Relaxed structures from a DFT study of these cases:
- an O vacancy with added 2 Cl near the interface of amorphous Al2O3 on amorphous InGaZnO4
- an O vacancy near the interface of amorphous Al2O3 on amorphous InGaZnO4

They can include metastable forms and reference structures, such as a clean host or a free molecule. Learned potentials proposed many of the starting structures, and made any amorphous part.

A periodic cell (Al52Cl2Ga20In20O157Zn20), relaxed in r2SCAN:
271
Lattice="11 0 0 0 11 0 0 0 25.6374" pbc="T T T"
O 7.562 9.476 0.244
O 0.288 9.925 0.224
Ga 8.309 3.737 0.306
In 2.567 3.966 0.489
Zn 6.964 0.257 0.726
Zn 3.564 0.575 0.71
O 5.713 7.185 0.678
In 9.413 9.108 1.044
Ga 5.699 5.299 1.071
O 8.957 5.327 1.079
In 3.586 7.509 1.106
O 1.401 7.727 1.149
O 5.838 3.244 1.172
In 10.934 6.154 1.154
O 3.844 5.385 1.333
O 9.106 2.673 1.618
O 0.408 0.987 1.738
O 3.102 2.226 1.685
Zn 0.013 2.924 1.659
O 3.313 9.893 1.683
Zn 1.443 9.652 1.829
O 0.924 4.535 2.177
O 5.808 0.323 2.397
O 8.751 10.643 2.427
O 9.64 7.55 2.524
Ga 5.762 2.16 2.58
O 6.404 5.578 2.858
Zn 8.442 5.826 2.932
Ga 10.325 0.345 3.058
O 4.315 7.732 3.094
Ga 2.85 2.092 3.476
Zn 8.852 2.932 3.505
O 0.348 9.753 3.46
In 4.251 9.942 3.538
O 1.079 6.771 3.75
O 7.141 2.171 3.816
O 4.6 2.756 3.917
Zn 4.987 4.766 3.975
Ga 1.329 4.931 3.983
Ga 10.709 7.986 3.969
In 7.36 10.972 4.128
O 1.554 3.062 4.266
O 9.384 4.599 4.252
Zn 2.909 7.157 4.316
In 6.066 7.384 4.264
O 2.924 0.508 4.42
O 10.058 1.497 4.463
O 5.997 9.453 4.521
O 3.203 5.216 4.588
O 7.954 6.968 4.975
Zn 1.503 10.15 5.001
O 2.983 8.937 5.06
O 8.751 10.09 5.44
Ga 5.829 2.532 5.481
O 6.228 4.349 5.521
Zn 0.142 2.956 5.604
O 10.661 8.171 5.762
O 6.687 0.996 5.953
O 0.869 4.947 5.954
In 8.315 5.075 5.956
O 5.047 6.899 6.078
In 2.812 4.144 6.442
In 9.734 0.564 6.466
Zn 2.913 0.985 6.548
O 4.264 2.457 6.588
In 8.679 8.301 6.599
O 0.744 10.792 6.644
Zn 0.342 6.614 6.788
In 3.974 8.458 6.866
O 1.605 2.451 7.001
O 9.786 2.645 7.021
Zn 5.684 5.485 7.345
O 4.176 10.581 7.259
O 9.419 6.366 7.351
O 1.865 7.855 7.418
O 6.996 8.888 7.723
In 6.426 10.926 7.676
O 7.477 4.486 7.805
Ga 0.806 9.369 7.821
O 4.054 4.596 8.046
O 8.476 0.483 8.184
Ga 4.473 2.771 8.53
O 10.1 9.137 8.543
O 6.143 1.953 8.648
In 8.15 2.633 8.559
In 0.313 2.908 8.63
Zn 8.606 5.58 8.998
O 4.234 8.498 8.99
O 5.902 6.229 9.215
O 1.991 9.847 9.242
Ga 3.91 10.42 9.151
O 3.432 1.314 9.364
Zn 2.382 7.777 9.404
O 10.973 1.102 9.56
O 9.607 3.892 9.601
O 0.543 6.931 9.63
In 6.317 8.252 9.624
O 1.898 3.726 9.692
O 5.749 10.487 9.786
Ga 10.025 7.916 10.021
O 8.276 7.196 10.094
In 9.358 10.97 10.058
Zn 1.629 0.447 10.187
Ga 4.717 5.338 10.271
O 4.644 3.488 10.364
Zn 6.184 1.373 10.579
O 8.146 1.637 10.617
O 3.142 6.447 10.652
In 1.23 5.342 10.824
Ga 3.009 2.798 11.001
O 9.9 9.349 11.272
In 9.356 3.049 11.705
O 2.124 1.356 11.753
O 3.277 9.351 11.835
O 0.291 3.787 11.946
Zn 7.531 6.338 11.875
Ga 4.165 7.559 11.939
O 5.814 8.561 11.912
O 5.355 5.997 11.962
Cl 10.227 6.349 12.121
O 5.139 1.241 12.177
O 7.84 4.448 12.157
Zn 4.924 10.355 12.299
O 2.824 4.125 12.37
O 10.082 1.239 12.754
Ga 9.824 8.705 13.045
Ga 0.894 1.138 13.106
O 8.133 7.778 13.177
Al 1.337 3.919 13.34
Zn 4.209 5.068 13.404
Ga 2.293 9.088 13.401
O 3.33 7.344 13.55
O 0.644 8.18 13.549
Ga 5.765 1.99 13.705
Al 7.385 4.091 13.832
Ga 6.569 8.49 13.76
O 7.619 2.245 13.879
O 5.605 3.809 13.867
O 1.436 10.673 13.995
O 6.15 10.25 14.05
O 1.2 2.494 14.276
O 1.418 5.3 14.343
Cl 9.656 4.15 14.486
O 9.489 9.859 14.458
In 9.172 1.006 14.72
Al 0.771 6.871 14.756
O 7.297 5.529 14.963
O 3.149 9.279 15.132
O 5.697 7.65 15.249
O 5.207 1.445 15.409
O 4.075 5.714 15.366
Al 3.678 7.555 15.406
O 10.179 7.128 15.473
Al 1.902 10.389 15.748
Al 6.106 10.937 15.682
O 2.98 3.404 15.886
Al 5.747 5.689 15.901
Al 8.606 6.382 15.935
Al 9.817 8.888 15.916
Al 2.351 5.09 16.033
O 1.997 6.974 16.009
Al 1.31 2.499 16.104
O 7.78 0.239 16.206
O 10.444 1.881 16.229
O 8.197 8.161 16.311
O 2.148 0.976 16.374
O 0.384 9.61 16.43
Al 4.494 2.757 16.465
O 0.612 4.171 16.611
Al 9.839 3.499 16.824
O 5.706 4.063 16.774
O 5.52 9.762 16.831
Al 6.52 8.22 16.94
O 8.86 5.066 17.131
O 8.049 2.724 17.215
O 4.043 7.676 17.341
O 6.619 6.38 17.369
Al 7.26 4.233 17.615
O 2.666 10.109 17.713
Al 7.9 1.076 17.776
O 2.587 5.199 17.845
Al 4.178 9.324 17.884
O 4.235 1.895 17.971
Al 2.565 1.005 18.211
O 1.447 2.463 18.212
Al 0.902 9.518 18.157
Al 2.728 6.874 18.274
Al 1.149 4.292 18.48
O 10.149 3.379 18.638
O 1.351 7.896 18.635
O 6.476 0.51 18.672
O 6.788 8.496 18.719
O 10.17 9.02 18.696
O 9.328 0.747 18.771
Al 10.868 1.759 18.914
O 0.06 5.664 18.903
O 0.83 0.134 18.955
Al 7.194 6.76 19.132
O 7.44 4.667 19.326
Al 9.421 4.967 19.304
Al 10.671 7.358 19.324
O 8.915 6.749 19.381
Al 5.088 1.47 19.499
O 4.563 9.329 19.655
Al 9.478 10.255 19.727
Al 6.389 9.943 19.815
O 3.321 0.819 19.937
O 3.459 6.744 19.925
O 1.87 4.221 20.298
O 5.949 6.36 20.34
O 5.957 2.767 20.475
O 0.423 1.849 20.633
O 7.981 10.183 20.566
Al 4.841 7.73 20.737
Al 0.975 0.124 20.828
Al 6.135 4.594 20.778
O 5.563 0.319 20.916
O 2.062 9.695 20.903
O 9.758 4.659 21.025
Al 2.943 5.453 20.996
Al 3.757 10.407 21.003
O 0.076 7.407 21.055
O 10.419 10.346 21.176
Al 1.347 3.021 21.479
O 6.21 8.738 21.476
O 4.368 4.561 21.627
Al 6.576 1.63 21.83
Al 1.656 8.11 21.787
Al 0.073 5.73 21.864
O 3.639 8.233 22.022
O 1.862 6.255 22.149
Al 7.581 9.59 22.177
O 8.238 2.311 22.265
O 7.166 4.835 22.306
Al 8.825 4.139 22.424
O 2.711 2.418 22.502
O 1.027 0.358 22.642
O 0.523 3.995 22.664
O 3.881 10.904 22.811
Al 4.141 3.366 22.918
Al 10.601 10.189 22.946
O 6.997 0.09 23.055
O 5.604 2.384 23.148
O 9.045 9.051 23.05
O 9.822 5.893 23.174
Al 2.493 0.841 23.349
O 0.747 8.773 23.302
O 5.019 6.418 23.648
Al 4.159 7.9 23.649
Al 6.575 5.746 23.713
Al 9.293 7.43 23.793
Al 5.361 10.818 23.788
Al 8.677 1.676 23.88
O 9.986 0.52 24.228
O 9.316 3.506 24.198
O 7.586 7.138 24.212
Al 0.092 3.972 24.332
O 5.379 9.108 24.268
O 4.052 3.475 24.691
O 2.857 8.073 24.802
O 2.169 0.58 25.02
Al 5.714 2.65 25.027
Al 1.062 8.379 25.032
O 6.698 4.588 25.091
O 7.503 1.95 25.209
O 1.002 5.184 25.213
Al 6.571 8.205 25.215
O 5.211 0.809 25.271
O 10.262 7.667 25.27
O 0.592 2.615 25.357
Al 0.447 0.774 25.505

A periodic cell (Al52Cl2Ga20In20O157Zn20), relaxed in r2SCAN:
271
Lattice="11 0 0 0 11 0 0 0 25.6374" pbc="T T T"
O 0.271 9.911 0.206
Ga 8.276 3.721 0.289
O 7.56 9.478 0.254
In 2.555 3.953 0.505
Zn 6.88 0.24 0.675
Zn 3.581 0.55 0.712
O 5.7 7.174 0.653
O 8.954 5.311 1.031
Ga 5.683 5.289 1.073
In 10.939 6.129 1.141
In 3.581 7.518 1.101
O 1.393 7.714 1.135
In 9.409 9.096 1.064
O 5.857 3.241 1.177
O 3.83 5.389 1.33
O 9.068 2.644 1.582
Zn 10.977 2.887 1.646
O 0.412 0.959 1.707
O 3.107 2.212 1.661
O 3.348 9.834 1.652
Zn 1.476 9.663 1.775
O 0.901 4.485 2.18
O 5.715 0.328 2.281
O 9.693 7.509 2.499
Ga 5.803 2.126 2.575
O 8.808 10.524 2.569
O 6.42 5.569 2.847
Zn 8.46 5.797 2.88
Ga 10.39 0.306 3.067
O 4.385 7.737 3.085
O 0.435 9.721 3.438
Ga 2.919 2.054 3.456
Zn 8.86 2.884 3.483
In 4.377 9.948 3.488
O 1.153 6.714 3.722
O 7.158 2.065 3.838
O 4.649 2.741 3.911
Ga 10.802 7.947 3.908
Zn 5.037 4.746 4.004
Ga 1.336 4.866 3.985
O 9.362 4.579 4.192
In 6.138 7.395 4.217
O 1.636 3.011 4.276
Zn 2.966 7.136 4.295
O 3.02 0.454 4.362
O 10.047 1.505 4.373
In 7.592 10.995 4.355
O 6.157 9.479 4.465
O 3.241 5.2 4.582
O 8.027 6.99 4.907
Zn 1.619 10.107 4.932
O 3.114 8.896 5.075
Ga 5.861 2.47 5.494
Zn 0.155 2.636 5.53
O 6.276 4.282 5.519
O 10.772 8.151 5.696
O 8.903 10.201 5.777
O 0.862 4.84 5.921
In 8.302 5.077 5.879
O 6.772 1.01 6.091
O 5.236 6.833 6.09
In 2.834 4.061 6.368
In 8.741 8.273 6.548
Zn 2.973 0.869 6.604
O 4.282 2.384 6.568
Zn 0.387 6.543 6.647
O 1.051 10.71 6.67
In 4.154 8.396 6.837
O 1.632 2.368 6.928
O 9.782 2.39 7.082
In 9.97 0.242 7.209
O 9.453 6.372 7.231
O 4.314 10.501 7.274
Zn 5.717 5.425 7.428
O 2.03 7.631 7.394
O 7.044 8.846 7.749
Ga 1.081 9.188 7.72
O 7.532 4.496 7.788
In 6.512 10.906 7.799
O 4.061 4.541 8.002
O 10.294 9.164 8.278
Ga 4.452 2.738 8.514
In 0.356 2.865 8.483
In 8.185 2.673 8.581
O 8.425 0.421 8.655
O 6.152 1.99 8.696
Zn 8.637 5.691 8.882
O 4.324 8.398 8.953
Ga 3.959 10.322 9.15
O 3.415 1.249 9.224
O 10.973 0.958 9.295
O 2.092 9.725 9.251
O 9.886 4.19 9.36
O 6.044 6.115 9.416
Zn 2.499 7.554 9.394
In 6.345 8.209 9.641
O 1.813 3.749 9.673
O 0.54 7.029 9.665
Ga 10.128 8.197 9.865
O 5.723 10.455 9.907
Zn 1.678 0.441 9.998
O 8.456 7.34 9.979
O 4.567 3.463 10.414
In 0.49 5.115 10.485
Ga 4.785 5.308 10.465
In 9.434 0.395 10.606
Zn 6.129 1.519 10.597
O 8.11 2.062 10.688
O 3.33 6.465 10.727
Ga 2.877 2.913 11.018
O 9.974 9.455 11.264
O 2.041 1.372 11.608
Zn 8.105 6.601 11.761
O 3.367 9.378 11.889
O 10.975 3.691 11.963
O 7.696 4.752 12.049
Ga 4.141 7.55 12.032
O 5.857 8.4 11.956
O 5.227 1.23 12.222
Zn 5.058 10.337 12.222
In 8.991 3.089 12.294
O 5.237 5.835 12.324
Cl 10.371 6.412 12.274
O 2.582 4.089 12.403
O 10.093 1.06 12.597
Ga 0.914 1.161 13.032
Ga 9.921 8.874 13.067
O 8.238 7.931 13.187
Al 1.064 3.985 13.315
Al 6.494 4.967 13.281
Ga 2.342 9.169 13.421
Zn 3.757 5.002 13.591
O 3.245 7.379 13.615
O 0.666 8.298 13.594
Ga 5.91 2.009 13.725
O 7.754 1.987 13.68
O 5.403 3.748 13.835
Ga 6.586 8.463 13.803
O 1.467 10.749 13.99
O 6.176 10.224 14.062
O 1.02 2.522 14.237
O 1.381 5.332 14.353
Cl 9.545 4.265 14.512
O 9.517 9.906 14.533
Al 0.766 6.936 14.747
In 9.162 0.949 14.819
O 7.091 5.726 14.804
O 3.125 9.331 15.179
O 5.608 7.715 15.284
O 5.261 1.475 15.41
O 3.996 5.747 15.428
O 10.157 7.154 15.446
Al 3.621 7.604 15.451
Al 6.083 10.93 15.684
O 2.925 3.43 15.847
Al 8.556 6.378 15.774
Al 1.867 10.43 15.761
Al 5.662 5.76 15.967
O 1.937 7.003 16.044
Al 9.79 8.879 15.976
Al 1.25 2.531 16.069
Al 2.255 5.111 16.077
O 10.395 1.918 16.235
O 7.748 0.211 16.26
O 8.14 8.149 16.252
O 2.097 1.024 16.369
Al 4.462 2.779 16.423
O 0.363 9.633 16.442
O 0.562 4.195 16.605
O 5.667 4.099 16.746
Al 9.768 3.537 16.817
O 5.479 9.791 16.855
O 8.743 5.096 17.023
Al 6.489 8.253 16.951
O 7.999 2.728 17.217
O 6.532 6.423 17.395
O 3.979 7.708 17.365
Al 7.213 4.24 17.6
O 2.627 10.16 17.723
Al 7.846 1.092 17.804
O 4.193 1.94 17.949
O 2.529 5.215 17.868
Al 4.131 9.358 17.894
Al 2.526 1.053 18.206
O 1.39 2.494 18.222
Al 0.874 9.547 18.168
Al 2.677 6.895 18.296
Al 1.09 4.311 18.499
O 10.087 3.415 18.625
O 6.422 0.531 18.68
O 1.306 7.924 18.652
O 6.778 8.531 18.72
O 10.115 9.036 18.663
O 9.284 0.774 18.782
Al 10.816 1.79 18.925
O 10.995 5.686 18.878
O 0.775 0.16 18.959
Al 7.155 6.786 19.129
O 7.415 4.687 19.308
Al 9.37 4.988 19.342
Al 10.624 7.376 19.324
O 8.872 6.766 19.4
Al 5.045 1.5 19.488
O 4.529 9.348 19.657
Al 9.444 10.272 19.72
Al 6.352 9.966 19.823
O 3.288 0.851 19.921
O 3.419 6.76 19.934
O 1.814 4.249 20.307
O 5.913 6.376 20.335
O 5.93 2.79 20.454
O 0.376 1.871 20.641
O 7.949 10.209 20.563
Al 4.806 7.745 20.743
Al 0.934 0.142 20.83
Al 6.1 4.612 20.777
O 5.522 0.345 20.914
O 2.03 9.716 20.887
O 9.74 4.66 21.035
Al 2.907 5.467 21.006
O 0.051 7.41 21.049
Al 3.721 10.433 20.991
O 10.388 10.345 21.169
Al 1.314 3.033 21.487
O 6.181 8.758 21.467
O 4.33 4.566 21.615
Al 6.548 1.65 21.815
Al 1.632 8.126 21.783
Al 0.052 5.74 21.88
O 3.606 8.253 22.019
O 8.212 2.318 22.248
O 1.835 6.273 22.161
Al 7.56 9.598 22.171
O 7.142 4.848 22.293
Al 8.798 4.146 22.432
O 2.683 2.425 22.5
O 0.998 0.37 22.639
O 0.506 4.012 22.671
O 3.846 10.908 22.792
Al 4.111 3.379 22.917
Al 10.572 10.189 22.944
O 6.975 0.099 23.04
O 9.018 9.05 23.041
O 5.581 2.411 23.125
O 9.788 5.899 23.171
O 0.725 8.78 23.292
Al 2.468 0.846 23.351
O 4.994 6.425 23.606
Al 4.137 7.906 23.642
Al 6.548 5.754 23.705
Al 9.267 7.433 23.796
Al 5.333 10.819 23.753
Al 8.649 1.668 23.861
O 9.957 0.511 24.214
O 9.296 3.499 24.182
O 7.56 7.145 24.205
Al 0.073 3.955 24.336
O 5.365 9.114 24.259
O 4.033 3.485 24.689
O 2.837 8.07 24.789
O 2.163 0.562 25.019
Al 5.695 2.662 25.012
Al 1.041 8.367 25.02
O 6.668 4.584 25.07
O 5.177 0.823 25.214
O 7.472 1.945 25.179
O 0.995 5.162 25.211
Al 6.56 8.215 25.214
O 0.569 2.592 25.341
O 10.246 7.66 25.262
Al 0.436 0.757 25.488

A periodic cell (Al52Cl2Ga20In20O157Zn20, charge +2), relaxed in HSE06:
271
Lattice="11 0 0 0 11 0 0 0 25.6374" pbc="T T T"
O 7.553 9.463 0.231
O 0.255 9.917 0.212
Ga 8.306 3.743 0.285
In 2.58 3.96 0.472
O 5.667 7.194 0.628
Zn 6.958 0.244 0.709
Zn 3.558 0.571 0.688
Ga 5.687 5.314 1.039
In 9.392 9.09 1.013
O 8.962 5.325 1.058
In 10.93 6.145 1.134
In 3.562 7.5 1.087
O 1.388 7.724 1.145
O 5.843 3.256 1.163
O 3.834 5.382 1.327
O 9.102 2.687 1.604
Zn 0.009 2.919 1.618
O 0.402 0.978 1.71
O 3.09 2.227 1.672
O 3.281 9.921 1.706
Zn 1.416 9.666 1.804
O 0.901 4.53 2.183
O 5.794 0.331 2.386
O 8.715 10.642 2.384
O 9.614 7.56 2.503
Ga 5.744 2.162 2.554
O 6.365 5.621 2.834
Zn 8.41 5.836 2.885
Ga 10.282 0.35 2.991
O 4.258 7.743 3.081
O 0.312 9.767 3.444
Ga 2.833 2.08 3.454
Zn 8.82 2.942 3.477
In 4.193 9.933 3.548
O 7.11 2.175 3.809
O 1.021 6.755 3.771
O 4.577 2.75 3.894
Zn 4.938 4.761 3.905
Ga 10.683 8.008 3.932
Ga 1.315 4.917 3.969
In 7.296 10.963 4.062
O 9.309 4.616 4.239
O 1.577 3.057 4.289
Zn 2.848 7.158 4.268
In 5.993 7.391 4.251
O 2.903 0.51 4.433
O 10.055 1.506 4.403
O 5.941 9.455 4.493
O 3.176 5.221 4.587
O 7.866 6.971 4.97
Zn 1.452 10.194 4.979
O 2.886 8.918 5.08
Ga 5.808 2.545 5.435
O 8.682 10.076 5.358
O 6.165 4.369 5.487
Zn 0.15 2.945 5.598
O 10.594 8.172 5.735
O 6.641 1.002 5.924
O 0.854 4.917 5.943
In 8.244 5.089 5.913
O 4.994 6.93 6.079
In 9.671 0.57 6.319
In 2.804 4.135 6.418
Zn 2.946 0.998 6.524
In 8.605 8.285 6.498
O 4.272 2.472 6.597
O 0.644 10.771 6.637
Zn 0.249 6.577 6.684
In 3.824 8.4 6.867
O 1.618 2.454 7.039
O 9.809 2.602 6.996
O 4.142 10.529 7.219
Zn 5.627 5.458 7.278
O 9.357 6.372 7.343
O 1.714 7.776 7.519
In 6.362 10.904 7.602
O 7.438 4.447 7.743
O 7.037 8.908 7.726
Ga 0.743 9.346 7.78
O 8.442 0.483 8.037
O 4.015 4.583 8.057
In 8.109 2.583 8.447
Ga 4.436 2.726 8.545
In 0.312 2.954 8.609
O 10.064 9.107 8.583
O 6.119 1.915 8.714
Zn 8.567 5.506 8.965
O 4.105 8.479 8.963
Ga 3.837 10.399 9.098
O 5.828 6.25 9.157
O 1.887 9.868 9.232
O 3.363 1.261 9.286
O 9.525 3.761 9.537
Zn 2.233 7.802 9.499
In 6.2 8.244 9.504
O 5.692 10.392 9.708
O 10.863 1.254 9.81
O 1.769 3.847 9.791
In 9.363 10.805 9.79
Ga 4.563 5.361 10.13
O 0.429 6.986 10.107
Ga 9.899 7.917 10.058
Zn 1.595 0.499 10.162
O 8.26 7.068 10.155
O 4.477 3.505 10.333
Zn 6.229 1.138 10.577
O 8.178 1.298 10.606
O 3.094 6.477 10.664
Ga 2.87 2.888 11.03
Cl 6.935 3.884 11.151
In 1.219 5.424 11.15
O 9.741 9.343 11.261
In 9.662 2.49 11.409
O 2.13 1.368 11.756
O 0.144 3.721 11.906
O 5.285 5.967 11.897
Zn 7.28 6.642 11.867
O 3.338 9.326 11.885
Ga 4.175 7.536 11.958
O 5.892 8.467 11.994
O 5.252 1.153 12.219
O 7.934 4.67 12.245
Zn 4.956 10.292 12.447
O 2.739 4.085 12.483
O 10.216 1.104 12.906
Ga 9.782 8.917 13.061
Ga 1.034 1.133 13.21
O 8.245 7.777 13.218
Al 1.13 3.942 13.329
O 0.9 5.648 13.342
Zn 4.232 4.989 13.39
O 0.534 8.251 13.368
Ga 2.284 9.049 13.405
O 3.309 7.294 13.537
Ga 5.855 1.973 13.708
O 5.703 3.805 13.843
O 7.707 2.268 13.893
Ga 6.662 8.467 13.869
Al 7.472 4.075 13.965
O 6.202 10.209 14.126
O 1.555 10.657 14.05
O 1.221 2.565 14.325
Cl 9.699 4.2 14.493
Al 0.672 6.872 14.513
O 9.481 9.913 14.556
In 9.223 1.041 14.808
O 7.35 5.534 15.008
O 3.102 9.154 15.162
O 5.74 7.6 15.285
O 5.269 1.442 15.409
O 4.12 5.661 15.388
O 10.198 7.158 15.428
Al 3.622 7.45 15.381
O 1.929 6.677 15.703
Al 6.143 10.93 15.746
Al 1.968 10.355 15.811
O 3.048 3.398 15.927
Al 5.79 5.702 15.93
Al 8.666 6.395 15.948
Al 9.86 8.884 15.957
O 7.803 0.281 16.248
Al 1.365 2.509 16.154
Al 2.465 5.039 16.235
O 10.496 1.933 16.27
O 8.235 8.153 16.337
O 2.186 0.973 16.377
O 0.429 9.588 16.444
Al 4.568 2.735 16.487
O 0.714 4.226 16.537
Al 9.893 3.545 16.845
O 5.766 4.053 16.773
O 5.533 9.712 16.844
Al 6.571 8.2 16.974
O 8.913 5.095 17.148
O 8.113 2.761 17.244
O 3.928 7.625 17.324
O 6.636 6.366 17.41
Al 7.305 4.265 17.636
O 2.696 10.101 17.695
Al 7.922 1.114 17.816
Al 4.183 9.269 17.882
O 4.269 1.885 17.981
O 2.614 5.217 17.974
Al 2.602 1.003 18.221
O 1.492 2.49 18.189
Al 0.93 9.521 18.176
Al 2.763 6.873 18.448
O 10.251 3.425 18.633
Al 1.143 4.297 18.565
O 1.37 7.89 18.624
O 6.494 0.512 18.669
O 6.803 8.481 18.736
O 10.199 9.035 18.696
O 9.362 0.772 18.776
O 0.871 0.153 18.931
Al 10.908 1.764 18.894
O 0.076 5.692 18.904
Al 7.215 6.755 19.174
O 7.481 4.678 19.346
Al 9.444 4.996 19.33
Al 10.683 7.374 19.342
O 8.936 6.768 19.404
Al 5.106 1.45 19.517
O 4.575 9.296 19.649
Al 9.493 10.271 19.723
Al 6.398 9.935 19.825
O 3.349 0.792 19.931
O 3.487 6.744 20.04
O 1.863 4.247 20.351
O 5.964 6.348 20.363
O 5.973 2.763 20.475
O 0.458 1.858 20.607
O 7.997 10.189 20.552
Al 0.99 0.132 20.819
Al 6.149 4.582 20.802
Al 4.885 7.729 20.802
O 5.587 0.305 20.915
O 2.05 9.688 20.875
O 9.786 4.66 21.031
Al 3.757 10.364 21.012
Al 2.956 5.444 21.092
O 0.112 7.4 21.059
O 10.433 10.36 21.162
Al 1.342 3.017 21.506
O 6.245 8.746 21.473
O 4.383 4.536 21.655
Al 6.6 1.629 21.826
Al 1.661 8.127 21.806
Al 0.092 5.734 21.886
O 3.656 8.322 22.028
O 1.877 6.28 22.208
Al 7.607 9.609 22.171
O 8.249 2.328 22.26
O 7.177 4.836 22.314
Al 8.841 4.16 22.434
O 2.707 2.418 22.514
O 1.031 0.37 22.621
O 0.528 4.006 22.677
O 3.887 10.926 22.798
Al 4.154 3.329 22.924
Al 10.607 10.2 22.935
O 7.026 0.104 23.048
O 9.061 9.056 23.037
O 5.608 2.347 23.148
O 9.815 5.898 23.162
Al 2.492 0.834 23.343
O 0.755 8.794 23.3
O 5.034 6.482 23.571
Al 6.568 5.767 23.698
Al 4.157 7.952 23.654
Al 9.289 7.434 23.782
Al 5.375 10.86 23.765
Al 8.676 1.682 23.867
O 9.989 0.528 24.205
O 9.322 3.513 24.198
O 7.585 7.151 24.201
Al 0.096 3.958 24.338
O 5.379 9.15 24.257
O 4.067 3.473 24.687
O 2.851 8.084 24.805
O 2.158 0.552 25.005
Al 5.724 2.649 25.026
Al 1.049 8.384 25.026
O 6.685 4.613 25.083
O 7.507 1.967 25.197
O 1.007 5.156 25.229
Al 6.554 8.214 25.186
O 5.218 0.816 25.27
O 0.601 2.598 25.34
O 10.266 7.657 25.253
Al 0.439 0.764 25.48
